Relaxed point defects in Ti3Si2 (P4/mbm)

Each is one defect in a periodic cell, named by the atoms that it adds and removes. Nearby atoms may have rearranged, and its site needn't be the most stable one. Unless it was free, the lattice is the bulk crystal's, which may come from another functional.

One Ti vacancy (Si24Ti35, net moment 2.3 μB), relaxed in r2SCAN:
59
Lattice="6.6694 6.6694 0 -6.6694 6.6694 0 0 0 10.2082" pbc="T T T"
Si 0.839 2.502 0
Ti -3.335 3.335 0
Ti 3.335 3.335 0
Si -0.837 4.186 0
Si -4.167 5.83 0
Si 2.483 5.832 0
Ti 0 6.669 0
Si -2.483 7.507 0
Si 4.167 7.509 0
Si 0.837 9.152 0
Si -0.839 10.837 0
Ti -1.165 2.202 1.693
Ti 1.151 4.485 1.698
Ti -2.184 5.518 1.698
Ti 4.467 5.505 1.693
Ti -4.467 7.834 1.693
Ti 2.184 7.821 1.698
Ti -1.151 8.854 1.698
Ti 1.165 11.137 1.693
Si 0.842 2.48 3.393
Ti -3.335 3.335 3.381
Ti 3.335 3.335 3.381
Si -0.844 4.178 3.398
Si -4.19 5.827 3.393
Si 2.492 5.825 3.398
Ti 0 6.669 3.406
Si -2.492 7.514 3.398
Si 4.19 7.511 3.393
Si 0.844 9.161 3.398
Si -0.842 10.859 3.393
Ti 0 0 3.511
Ti -1.151 2.189 5.104
Ti 1.146 4.482 5.104
Ti -2.187 5.523 5.104
Ti 4.48 5.518 5.104
Ti -4.48 7.82 5.104
Ti 2.187 7.816 5.104
Ti -1.146 8.857 5.104
Ti 1.151 11.15 5.104
Ti 0 0 6.698
Si 0.842 2.48 6.815
Ti -3.335 3.335 6.827
Ti 3.335 3.335 6.827
Si -0.844 4.178 6.811
Si -4.19 5.827 6.815
Si 2.492 5.825 6.811
Ti 0 6.669 6.802
Si -2.492 7.514 6.811
Si 4.19 7.511 6.815
Si 0.844 9.161 6.811
Si -0.842 10.859 6.815
Ti -1.165 2.202 8.515
Ti 1.151 4.485 8.511
Ti -2.184 5.518 8.511
Ti 4.467 5.505 8.515
Ti -4.467 7.834 8.515
Ti 2.184 7.821 8.511
Ti -1.151 8.854 8.511
Ti 1.165 11.137 8.515

One Si vacancy (Si23Ti36, net moment 1 μB), relaxed in r2SCAN:
59
Lattice="6.6694 6.6694 0 -6.6694 6.6694 0 0 0 10.2082" pbc="T T T"
Si 0.844 2.501 0
Ti -3.338 3.337 0
Ti 3.314 3.332 0
Si -0.833 4.179 0
Si -4.179 5.825 0
Ti -0.003 6.649 0
Ti -6.667 6.666 0
Si -2.487 7.518 0
Si 4.141 7.476 0
Si 0.838 9.136 0
Si -0.868 10.842 0
Ti -1.144 2.191 1.688
Ti 1.144 4.479 1.704
Ti -2.184 5.522 1.697
Ti 4.487 5.54 1.699
Ti -4.482 7.82 1.697
Ti 2.205 7.822 1.699
Ti -1.151 8.853 1.699
Ti 1.14 11.144 1.688
Si 0.845 2.491 3.402
Ti 3.329 3.339 3.395
Si -0.844 4.18 3.402
Si -4.182 5.822 3.398
Si 2.493 5.828 3.376
Ti 0.004 6.664 3.395
Ti 6.667 6.669 3.391
Si -2.489 7.515 3.404
Si 4.186 7.521 3.397
Si 0.846 9.154 3.397
Ti 3.334 10.002 3.391
Si -0.85 10.85 3.397
Ti -1.147 2.188 5.104
Ti 1.155 4.49 5.104
Ti -2.187 5.523 5.104
Ti 4.485 5.528 5.104
Ti -4.481 7.817 5.104
Ti 2.193 7.82 5.104
Ti -1.145 8.859 5.104
Ti 1.145 11.15 5.104
Si 0.845 2.491 6.807
Ti 3.329 3.339 6.813
Si -0.844 4.18 6.807
Si -4.182 5.822 6.81
Si 2.493 5.828 6.832
Ti 0.004 6.664 6.813
Ti 6.667 6.669 6.817
Si -2.489 7.515 6.804
Si 4.186 7.521 6.812
Si 0.846 9.154 6.811
Ti 3.334 10.002 6.817
Si -0.85 10.85 6.811
Ti -1.144 2.191 8.52
Ti 1.144 4.479 8.504
Ti -2.184 5.522 8.511
Ti 4.487 5.54 8.51
Ti -4.482 7.82 8.511
Ti 2.205 7.822 8.51
Ti -1.151 8.853 8.509
Ti 1.14 11.144 8.52
